Relaxed structures from a DFT study of CF3COOH adsorbed on bare NiAl(110)

They can include metastable forms and reference structures, such as a clean host or a free molecule. Learned potentials proposed many of the starting structures, and made any amorphous part.

A slab (Al32C2F3HNi32O2), relaxed in rev-vdW-DF2 with the first 32 atoms held:
72
Lattice="11.5225 0 0 -5.7612 8.1476 0 0 0 27.2187" pbc="T T F"
Al 1.441 0 5.04
Al 4.321 0 5.04
Al 7.202 0 5.04
Al 10.082 0 5.04
Ni 0 2.037 5.04
Ni 2.88 2.037 5.04
Ni 5.761 2.037 5.04
Ni 8.641 2.037 5.04
Al -1.441 4.074 5.04
Al 1.441 4.074 5.04
Al 4.321 4.074 5.04
Al 7.202 4.074 5.04
Ni -2.88 6.111 5.04
Ni 0 6.111 5.04
Ni 2.88 6.111 5.04
Ni 5.761 6.111 5.04
Ni 0 0 7.078
Ni 2.88 0 7.078
Ni 5.761 0 7.078
Ni 8.641 0 7.078
Al -1.441 2.037 7.078
Al 1.441 2.037 7.078
Al 4.321 2.037 7.078
Al 7.202 2.037 7.078
Ni -2.88 4.074 7.078
Ni 0 4.074 7.078
Ni 2.88 4.074 7.078
Ni 5.761 4.074 7.078
Al -4.321 6.111 7.078
Al -1.441 6.111 7.078
Al 1.441 6.111 7.078
Al 4.321 6.111 7.078
Al 1.465 0.003 9.079
Al 4.299 0.007 9.079
Ni 0.013 2.04 9.065
Ni 2.881 2.045 9.067
Ni 5.752 2.039 9.076
Ni 8.636 2.011 9.11
Al -1.445 4.069 9.096
Al 1.433 4.083 9.098
Al 4.328 4.078 9.103
Al 7.21 4.074 9.09
Ni -2.877 6.102 9.074
Ni -0.008 6.123 9.103
Ni 5.76 6.126 9.127
Al 1.437 8.144 9.123
Ni 2.889 6.123 9.233
Al 4.316 8.145 9.152
Ni 0.126 0.034 10.981
Ni 2.887 0.02 11.027
Ni 5.659 0.03 10.978
Ni -2.877 4.069 11.02
Ni -0.019 4.076 11.013
Ni 2.867 4.074 10.983
Ni 5.802 4.066 11.007
Ni 8.599 0.119 11.118
Al -1.412 2.057 11.216
Al 7.171 2.062 11.232
Al -4.277 6.104 11.241
Al -1.468 6.11 11.235
Al 1.457 2.071 11.251
Al 4.308 2.077 11.252
Al 1.369 6.109 11.297
Al 4.41 6.052 11.336
C 2.986 7.471 12.925
O 4.05 6.636 13.022
O 1.707 6.582 13.131
H 1.95 5.881 13.779
C 8.696 0.251 14.153
F 7.593 1.037 14.167
F 9.78 1.063 14.181
F 2.932 7.687 15.309

A slab (Al32C2F3HNi32O2), relaxed in vdW-DF2 with the first 32 atoms held:
72
Lattice="11.7522 0 0 -5.8761 8.3101 0 0 0 27.7614" pbc="T T F"
Al 1.469 0 5.141
Al 4.407 0 5.141
Al 7.346 0 5.141
Al 10.283 0 5.141
Ni 0 2.078 5.141
Ni 2.938 2.078 5.141
Ni 5.876 2.078 5.141
Ni 8.814 2.078 5.141
Al -1.469 4.155 5.141
Al 1.469 4.155 5.141
Al 4.407 4.155 5.141
Al 7.346 4.155 5.141
Ni -2.938 6.233 5.141
Ni 0 6.233 5.141
Ni 2.938 6.233 5.141
Ni 5.876 6.233 5.141
Ni 0 0 7.219
Ni 2.938 0 7.219
Ni 5.876 0 7.219
Ni 8.814 0 7.219
Al -1.469 2.078 7.219
Al 1.469 2.078 7.219
Al 4.407 2.078 7.219
Al 7.346 2.078 7.219
Ni -2.938 4.155 7.219
Ni 0 4.155 7.219
Ni 2.938 4.155 7.219
Ni 5.876 4.155 7.219
Al -4.407 6.233 7.219
Al -1.469 6.233 7.219
Al 1.469 6.233 7.219
Al 4.407 6.233 7.219
Al 1.51 0.007 9.249
Ni 0.01 2.071 9.221
Ni 2.946 2.092 9.236
Ni 5.859 2.089 9.241
Ni -2.946 6.221 9.23
Al 4.387 0.003 9.265
Al 7.346 -0.001 9.33
Ni 8.801 2.049 9.295
Al -1.483 4.154 9.263
Al 1.472 4.167 9.301
Al 4.414 4.165 9.274
Al 7.345 4.159 9.277
Ni 0.014 6.242 9.33
Ni 5.864 6.259 9.295
Al 4.392 8.307 9.348
Ni 2.939 6.259 9.488
Ni 0.17 0.043 11.178
Ni 5.763 0.044 11.209
Ni -0.064 4.142 11.206
Ni 2.977 4.146 11.222
Ni 5.904 4.14 11.243
Ni -2.941 4.159 11.245
Ni 2.949 0.02 11.258
Ni 8.783 0.205 11.406
Al -1.424 2.124 11.424
Al 1.493 2.126 11.476
Al 4.387 2.107 11.506
Al 7.283 2.124 11.458
Al -4.368 6.225 11.468
Al -1.525 6.238 11.455
Al 4.515 6.123 11.565
Al 1.402 6.217 11.639
C 3.407 7.912 13.14
O 4.202 6.909 13.275
O 1.211 6.331 13.393
H 1.229 5.548 13.962
C 8.952 0.278 14.5
F 7.765 0.958 14.469
F 9.946 1.217 14.75
F 3.047 7.732 15.551
